Relaxed structures from a DFT study of the ligand transfer F* + SiHCl(CH3)2 → H* + SiFCl(CH3)2, which hands H to the added Al atom (originally bonded to 5 F) on α-AlF3(01-12) with one added AlF3 unit

They can include metastable forms and reference structures, such as a clean host or a free molecule. Learned potentials proposed many of the starting structures, and made any amorphous part.

A slab (Al49C2ClF147H7Si), relaxed in r2SCAN+rVV10 with the first 56 atoms held:
207
Lattice="13.872 0 0 0.5614 13.8607 0 0 0 30" pbc="T T F"
F 6.68 0.451 6
F 13.616 0.451 6.001
F 3.353 3.916 6
F 10.285 3.914 6.001
F 6.958 7.379 6.001
F 13.898 7.383 6
F 3.633 10.847 6
F 10.57 10.849 6
F 1.965 0.369 7.363
F 8.901 0.369 7.363
F 3.991 1.794 7.396
F 10.927 1.794 7.397
F 5.574 3.834 7.363
F 12.509 3.834 7.362
F 0.663 5.26 7.395
F 7.6 5.259 7.396
F 2.246 7.3 7.363
F 9.181 7.299 7.362
F 4.272 8.725 7.396
F 11.207 8.725 7.395
F 5.854 10.765 7.363
F 12.791 10.765 7.363
F 0.944 12.19 7.396
F 7.88 12.19 7.396
Al 0.153 0.141 7.579
Al 7.089 0.141 7.579
Al 3.762 3.606 7.579
Al 10.697 3.606 7.58
Al 0.434 7.072 7.579
Al 7.37 7.071 7.579
Al 4.042 10.536 7.579
Al 10.978 10.537 7.579
Al 3.605 0.18 7.966
Al 10.541 0.18 7.967
Al 0.277 3.646 7.966
Al 7.214 3.645 7.967
Al 3.886 7.111 7.966
Al 10.822 7.111 7.965
Al 0.559 10.576 7.966
Al 7.494 10.576 7.966
F 6.93 1.913 8.076
F 13.866 1.913 8.076
F 2.002 3.298 8.083
F 8.938 3.297 8.086
F 3.603 5.378 8.076
F 10.539 5.378 8.075
F 5.611 6.763 8.085
F 12.546 6.763 8.082
F 7.211 8.843 8.075
F 14.147 8.843 8.077
F 2.283 10.227 8.084
F 9.219 10.228 8.083
F 3.883 12.308 8.076
F 10.819 12.308 8.077
F 5.891 13.693 8.084
F 12.827 13.693 8.084
F 11.038 3.354 9.427
F 0.812 6.843 9.403
F 7.742 6.802 9.426
F 11.355 10.274 9.424
F 8.046 13.735 9.422
F 4.093 3.342 9.451
F 4.396 10.267 9.455
F 1.081 13.782 9.459
F 3.29 0.606 9.605
F 10.249 0.608 9.623
F 13.878 4.018 9.609
F 6.952 4.065 9.624
F 3.561 7.524 9.613
F 10.495 7.539 9.611
F 7.181 10.996 9.616
F 14.136 10.96 9.625
F 5.475 0.586 10.838
F 12.405 0.619 10.935
F 7.653 2.011 10.904
F 4.263 5.457 10.873
F 11.199 5.495 10.895
F 5.722 7.51 10.87
F 12.651 7.591 10.882
F 7.878 8.938 10.889
F 9.342 11.003 10.876
F 4.56 12.375 10.883
F 11.502 12.42 10.885
F 9.074 4.092 10.984
F 0.947 8.936 10.959
F 2.411 10.973 10.959
Al 7.222 0.274 11.139
F 0.683 2.024 11.088
F 2.122 4.053 11.068
Al 0.531 7.215 11.124
Al 7.468 7.2 11.144
Al 11.092 10.684 11.138
Al 0.282 0.255 11.217
Al 3.905 3.717 11.203
Al 10.812 3.746 11.156
Al 4.162 10.645 11.214
Al 3.759 0.249 11.304
Al 0.371 3.778 11.343
Al 4.006 7.18 11.342
Al 10.938 7.231 11.343
Al 10.689 0.289 11.366
Al 7.358 3.736 11.383
F 13.937 5.543 11.431
Al 0.688 10.666 11.377
Al 7.63 10.67 11.351
F 12.508 3.375 11.515
F 3.511 2.001 11.631
F 10.404 2.05 11.633
F 5.635 3.35 11.556
F 7.082 5.5 11.628
F 2.243 6.852 11.592
F 9.187 6.889 11.614
F 3.765 8.935 11.629
F 10.675 8.991 11.613
F 5.89 10.327 11.622
F 12.8 10.338 11.618
F 7.385 12.437 11.617
F 14.295 12.404 11.583
F 2.58 13.772 11.591
F 9.495 13.804 11.621
F 6.892 0.75 12.881
F 3.833 4.171 12.935
F 10.689 4.209 12.94
F 14.084 7.494 12.918
F 7.137 7.656 12.887
F 10.794 11.163 12.876
F 13.877 0.502 12.968
F 3.909 11.053 12.985
F 4.798 13.767 12.985
F 11.07 0.015 13.088
F 7.691 3.491 13.13
F 0.39 3.931 13.106
F 4.398 6.89 13.053
F 11.315 6.971 13.063
F 1.034 10.412 13.113
F 8.031 10.385 13.068
F 2.191 0.664 14.232
F 4.335 2.04 14.305
F 2.326 7.487 14.33
F 9.063 0.644 14.418
F 11.236 2.173 14.403
F 9.274 7.604 14.382
F 4.498 8.989 14.402
F 11.472 9.097 14.405
F 6.025 11.017 14.425
F 8.157 12.543 14.362
Al 7.323 0.41 14.522
F 2.219 3.402 14.489
F 7.842 5.613 14.501
Al 7.53 7.349 14.542
Al 11.189 10.839 14.525
F 12.932 11.053 14.466
Al 10.917 3.889 14.627
Al 0.604 7.315 14.592
F 1.27 12.517 14.595
Al 3.915 0.335 14.709
Al 0.439 0.405 14.713
F 13.911 2.138 14.675
Al 3.977 3.774 14.69
F 5.725 4.058 14.653
Al 4.285 10.733 14.724
Al 10.843 0.416 14.916
Al 0.53 3.807 14.894
Al 4.095 7.259 14.867
Al 11.02 7.369 14.883
Al 0.816 10.784 14.946
Al 7.775 10.797 14.893
Al 7.485 3.85 15.005
F 0.874 5.586 15.019
F 5.675 0.064 15.117
F 9.292 3.527 15.117
F 12.622 4.138 15.133
F 3.733 5.485 15.073
F 10.687 5.575 15.09
F 5.904 7.001 15.123
F 12.814 7.028 15.096
F 2.581 10.437 15.122
F 9.57 10.478 15.077
F 4.092 12.495 15.084
F 12.611 0.083 15.158
F 7.191 2.028 15.191
F 0.496 8.957 15.158
F 7.425 8.995 15.164
F 11.051 12.475 15.151
F 1.066 0.829 16.395
F 3.503 0.845 16.374
F 3.591 3.264 16.412
F 10.522 0.88 16.485
F 3.704 7.611 16.454
F 10.737 7.771 16.475
F 7.6 11.284 16.477
F 1.037 3.377 16.577
F 7.345 4.237 16.616
F 0.496 11.084 16.563
Al 2.299 2.079 16.963
Cl 4.877 10.398 17.041
H 2.175 12.437 17.589
H 1.536 9.36 17.745
H 2.714 8.278 18.532
C 2.764 12.329 18.499
H 3.558 13.076 18.525
F 2.336 2.005 18.592
C 2.216 9.244 18.588
Si 3.436 10.62 18.643
H 2.094 12.523 19.341
H 1.62 9.289 19.505
H 4.384 10.478 19.768

A slab (Al49C2ClF147H7Si), relaxed in r2SCAN+rVV10 with the first 56 atoms held:
207
Lattice="13.872 0 0 0.5614 13.8607 0 0 0 30" pbc="T T F"
F 6.68 0.451 6
F 13.616 0.451 6.001
F 3.353 3.916 6
F 10.285 3.914 6.001
F 6.958 7.379 6.001
F 13.898 7.383 6
F 3.633 10.847 6
F 10.57 10.849 6
F 1.965 0.369 7.363
F 8.901 0.369 7.363
F 3.991 1.794 7.396
F 10.927 1.794 7.397
F 5.574 3.834 7.363
F 12.509 3.834 7.362
F 0.663 5.26 7.395
F 7.6 5.259 7.396
F 2.246 7.3 7.363
F 9.181 7.299 7.362
F 4.272 8.725 7.396
F 11.207 8.725 7.395
F 5.854 10.765 7.363
F 12.791 10.765 7.363
F 0.944 12.19 7.396
F 7.88 12.19 7.396
Al 0.153 0.141 7.579
Al 7.089 0.141 7.579
Al 3.762 3.606 7.579
Al 10.697 3.606 7.58
Al 0.434 7.072 7.579
Al 7.37 7.071 7.579
Al 4.042 10.536 7.579
Al 10.978 10.537 7.579
Al 3.605 0.18 7.966
Al 10.541 0.18 7.967
Al 0.277 3.646 7.966
Al 7.214 3.645 7.967
Al 3.886 7.111 7.966
Al 10.822 7.111 7.965
Al 0.559 10.576 7.966
Al 7.494 10.576 7.966
F 6.93 1.913 8.076
F 13.866 1.913 8.076
F 2.002 3.298 8.083
F 8.938 3.297 8.086
F 3.603 5.378 8.076
F 10.539 5.378 8.075
F 5.611 6.763 8.085
F 12.546 6.763 8.082
F 7.211 8.843 8.075
F 14.147 8.843 8.077
F 2.283 10.227 8.084
F 9.219 10.228 8.083
F 3.883 12.308 8.076
F 10.819 12.308 8.077
F 5.891 13.693 8.084
F 12.827 13.693 8.084
F 11.037 3.355 9.428
F 0.812 6.842 9.403
F 7.741 6.802 9.427
F 11.355 10.274 9.423
F 8.047 13.734 9.421
F 4.093 3.343 9.453
F 4.397 10.266 9.452
F 1.081 13.784 9.46
F 3.288 0.609 9.603
F 10.25 0.609 9.623
F 13.879 4.014 9.61
F 6.951 4.064 9.625
F 3.563 7.522 9.614
F 10.493 7.539 9.61
F 7.182 10.996 9.616
F 14.135 10.959 9.625
F 5.476 0.588 10.832
F 12.406 0.62 10.937
F 7.653 2.011 10.905
F 4.264 5.457 10.876
F 11.197 5.495 10.896
F 5.722 7.51 10.872
F 12.65 7.59 10.881
F 7.877 8.936 10.891
F 9.342 11.003 10.874
F 4.561 12.376 10.879
F 11.503 12.421 10.884
F 9.073 4.092 10.986
F 0.946 8.935 10.959
F 2.411 10.972 10.955
Al 7.222 0.273 11.137
F 0.683 2.024 11.095
F 2.121 4.053 11.071
Al 0.53 7.214 11.123
Al 7.467 7.199 11.145
Al 11.092 10.684 11.137
Al 0.282 0.254 11.22
Al 3.904 3.719 11.206
Al 10.811 3.746 11.157
Al 4.162 10.645 11.209
Al 3.76 0.251 11.3
Al 0.37 3.778 11.346
Al 4.006 7.18 11.346
Al 10.937 7.231 11.342
Al 7.631 10.67 11.35
Al 10.689 0.289 11.366
Al 7.357 3.736 11.384
F 13.936 5.542 11.43
Al 0.688 10.665 11.378
F 12.507 3.375 11.517
F 3.512 2.003 11.63
F 10.403 2.051 11.635
F 5.635 3.351 11.559
F 7.081 5.5 11.629
F 2.243 6.851 11.591
F 9.185 6.889 11.614
F 3.766 8.936 11.628
F 10.674 8.992 11.612
F 5.891 10.327 11.619
F 12.799 10.338 11.617
F 7.385 12.436 11.617
F 14.296 12.403 11.581
F 2.581 13.773 11.591
F 9.496 13.804 11.62
F 6.892 0.748 12.879
F 3.832 4.175 12.939
F 10.688 4.211 12.944
F 14.08 7.49 12.915
F 7.136 7.652 12.892
F 10.792 11.166 12.874
F 13.878 0.496 12.973
F 3.911 11.053 12.975
F 4.803 13.776 12.979
F 11.071 0.016 13.089
F 7.692 3.494 13.132
F 0.387 3.932 13.111
F 4.399 6.893 13.057
F 11.308 6.968 13.063
F 1.032 10.413 13.112
F 8.038 10.383 13.067
F 2.19 0.667 14.233
F 4.334 2.045 14.306
F 2.325 7.478 14.314
F 9.064 0.645 14.416
F 11.233 2.175 14.405
F 9.27 7.599 14.396
F 4.508 8.994 14.404
F 11.47 9.097 14.389
F 6.033 11.021 14.408
F 8.161 12.542 14.367
Al 7.324 0.409 14.519
F 2.218 3.407 14.492
F 7.834 5.612 14.517
Al 7.524 7.348 14.547
Al 11.191 10.839 14.522
F 12.932 11.051 14.464
Al 10.916 3.892 14.631
Al 0.605 7.31 14.588
F 1.267 12.512 14.608
Al 3.917 0.341 14.701
Al 0.439 0.399 14.719
F 13.914 2.135 14.679
Al 3.975 3.78 14.693
F 5.723 4.06 14.652
Al 4.292 10.738 14.711
Al 10.843 0.417 14.916
Al 0.529 3.804 14.899
Al 4.086 7.267 14.874
Al 11.022 7.373 14.882
Al 7.777 10.795 14.891
Al 7.481 3.846 15.008
F 0.874 5.584 15.026
Al 0.816 10.777 14.953
F 5.676 0.066 15.114
F 9.29 3.531 15.123
F 12.621 4.136 15.139
F 3.735 5.489 15.087
F 10.687 5.578 15.099
F 5.897 7.006 15.137
F 12.813 7.024 15.088
F 2.584 10.436 15.106
F 9.572 10.476 15.077
F 4.096 12.5 15.053
F 11.051 12.476 15.15
F 12.609 0.085 15.162
F 7.19 2.025 15.186
F 0.502 8.949 15.153
F 7.421 8.995 15.164
F 1.069 0.822 16.401
F 3.508 0.835 16.374
F 3.591 3.257 16.415
F 10.517 0.882 16.485
F 3.67 7.644 16.451
F 10.757 7.797 16.472
F 7.597 11.271 16.478
F 1.041 3.368 16.582
F 7.327 4.21 16.624
F 0.479 11.052 16.569
Al 2.302 2.068 16.964
Cl 4.834 10.464 17.037
H 2.621 12.264 17.337
H 1.996 9.26 17.945
Si 3.27 11.321 18.263
F 2.345 1.975 18.593
C 2.233 9.896 18.797
H 1.294 10.26 19.219
H 4.857 12.956 19.186
H 2.755 9.297 19.545
C 4.196 12.194 19.6
H 4.793 11.501 20.194
H 3.487 12.694 20.266

A slab (Al49C2ClF147H7Si), relaxed in r2SCAN+rVV10 with the first 56 atoms held:
207
Lattice="13.872 0 0 0.5614 13.8607 0 0 0 30" pbc="T T F"
F 6.68 0.451 6
F 13.616 0.451 6.001
F 3.353 3.916 6
F 10.285 3.914 6.001
F 6.958 7.379 6.001
F 13.898 7.383 6
F 3.633 10.847 6
F 10.57 10.849 6
F 1.965 0.369 7.363
F 8.901 0.369 7.363
F 3.991 1.794 7.396
F 10.927 1.794 7.397
F 5.574 3.834 7.363
F 12.509 3.834 7.362
F 0.663 5.26 7.395
F 7.6 5.259 7.396
F 2.246 7.3 7.363
F 9.181 7.299 7.362
F 4.272 8.725 7.396
F 11.207 8.725 7.395
F 5.854 10.765 7.363
F 12.791 10.765 7.363
F 0.944 12.19 7.396
F 7.88 12.19 7.396
Al 0.153 0.141 7.579
Al 7.089 0.141 7.579
Al 3.762 3.606 7.579
Al 10.697 3.606 7.58
Al 0.434 7.072 7.579
Al 7.37 7.071 7.579
Al 4.042 10.536 7.579
Al 10.978 10.537 7.579
Al 3.605 0.18 7.966
Al 10.541 0.18 7.967
Al 0.277 3.646 7.966
Al 7.214 3.645 7.967
Al 3.886 7.111 7.966
Al 10.822 7.111 7.965
Al 0.559 10.576 7.966
Al 7.494 10.576 7.966
F 6.93 1.913 8.076
F 13.866 1.913 8.076
F 2.002 3.298 8.083
F 8.938 3.297 8.086
F 3.603 5.378 8.076
F 10.539 5.378 8.075
F 5.611 6.763 8.085
F 12.546 6.763 8.082
F 7.211 8.843 8.075
F 14.147 8.843 8.077
F 2.283 10.227 8.084
F 9.219 10.228 8.083
F 3.883 12.308 8.076
F 10.819 12.308 8.077
F 5.891 13.693 8.084
F 12.827 13.693 8.084
F 11.038 3.354 9.428
F 0.811 6.842 9.403
F 7.741 6.802 9.427
F 11.355 10.274 9.423
F 8.047 13.735 9.421
F 4.093 3.344 9.453
F 4.397 10.266 9.452
F 1.081 13.784 9.46
F 3.288 0.609 9.603
F 10.25 0.608 9.623
F 13.879 4.014 9.61
F 6.951 4.065 9.625
F 3.563 7.523 9.614
F 10.494 7.539 9.61
F 7.181 10.996 9.615
F 14.135 10.959 9.625
F 5.476 0.588 10.832
F 12.406 0.62 10.938
F 7.653 2.012 10.906
F 4.264 5.458 10.876
F 11.197 5.494 10.896
F 5.722 7.511 10.872
F 12.649 7.589 10.881
F 7.877 8.937 10.891
F 9.342 11.003 10.873
F 4.561 12.377 10.879
F 11.503 12.42 10.884
F 9.074 4.092 10.985
F 0.946 8.935 10.959
F 2.411 10.973 10.955
Al 7.222 0.274 11.137
F 0.683 2.024 11.093
F 2.121 4.053 11.071
Al 0.53 7.214 11.123
Al 7.467 7.2 11.145
Al 11.092 10.684 11.137
Al 0.282 0.254 11.219
Al 3.905 3.719 11.206
Al 10.812 3.745 11.157
Al 4.162 10.645 11.209
Al 3.76 0.252 11.299
Al 0.37 3.778 11.346
Al 4.005 7.181 11.346
Al 10.937 7.231 11.342
Al 7.63 10.67 11.349
Al 10.689 0.289 11.366
Al 7.357 3.737 11.384
F 13.937 5.542 11.43
Al 0.688 10.666 11.377
F 12.507 3.375 11.517
F 3.512 2.003 11.63
F 10.404 2.05 11.635
F 5.635 3.351 11.56
F 7.081 5.5 11.629
F 2.243 6.851 11.591
F 9.185 6.889 11.614
F 3.765 8.936 11.628
F 10.674 8.991 11.613
F 5.891 10.328 11.619
F 12.799 10.338 11.617
F 7.385 12.437 11.616
F 14.296 12.403 11.582
F 2.581 13.773 11.591
F 9.496 13.804 11.62
F 6.893 0.749 12.879
F 3.832 4.176 12.938
F 10.689 4.21 12.944
F 14.08 7.491 12.915
F 7.136 7.653 12.891
F 10.791 11.165 12.874
F 13.878 0.497 12.972
F 3.91 11.054 12.975
F 4.803 13.776 12.978
F 11.071 0.014 13.089
F 7.693 3.495 13.132
F 0.388 3.931 13.11
F 4.398 6.894 13.058
F 11.308 6.966 13.063
F 1.033 10.412 13.112
F 8.038 10.385 13.066
F 2.191 0.667 14.232
F 4.335 2.046 14.306
F 2.324 7.479 14.317
F 9.064 0.645 14.416
F 11.235 2.173 14.405
F 9.269 7.6 14.393
F 4.506 8.995 14.405
F 11.47 9.096 14.392
F 6.032 11.022 14.408
F 8.16 12.543 14.368
Al 7.324 0.41 14.519
F 2.219 3.407 14.493
F 7.834 5.613 14.516
Al 7.524 7.349 14.547
Al 11.19 10.837 14.522
F 12.931 11.05 14.46
Al 10.917 3.89 14.631
Al 0.604 7.31 14.588
F 1.267 12.512 14.605
Al 3.917 0.342 14.701
Al 0.44 0.399 14.719
F 13.914 2.135 14.679
Al 3.976 3.78 14.693
F 5.724 4.06 14.654
Al 4.291 10.739 14.711
Al 10.844 0.415 14.916
Al 0.529 3.804 14.899
Al 4.086 7.268 14.875
Al 11.021 7.371 14.882
Al 7.776 10.797 14.89
Al 7.483 3.847 15.008
F 0.873 5.584 15.026
Al 0.815 10.778 14.951
F 5.676 0.066 15.114
F 9.291 3.528 15.123
F 12.622 4.135 15.139
F 3.735 5.49 15.088
F 10.686 5.576 15.099
F 5.897 7.008 15.136
F 12.812 7.025 15.088
F 2.583 10.437 15.107
F 9.571 10.476 15.079
F 4.095 12.501 15.053
F 12.61 0.084 15.162
F 7.19 2.027 15.185
F 0.5 8.949 15.153
F 7.42 8.996 15.163
F 11.051 12.474 15.151
F 1.07 0.822 16.4
F 3.508 0.835 16.373
F 3.592 3.257 16.415
F 10.518 0.879 16.486
F 3.672 7.644 16.452
F 10.75 7.787 16.473
F 7.595 11.273 16.477
F 1.041 3.368 16.582
F 7.334 4.218 16.623
F 0.475 11.054 16.566
Al 2.303 2.068 16.963
Cl 4.833 10.467 17.038
H 2.617 12.263 17.343
H 1.952 9.282 17.933
Si 3.267 11.316 18.264
F 2.346 1.974 18.593
C 2.231 9.889 18.793
H 4.843 12.954 19.203
H 1.314 10.253 19.262
H 2.772 9.261 19.502
C 4.186 12.184 19.609
H 4.786 11.49 20.2
H 3.473 12.675 20.276
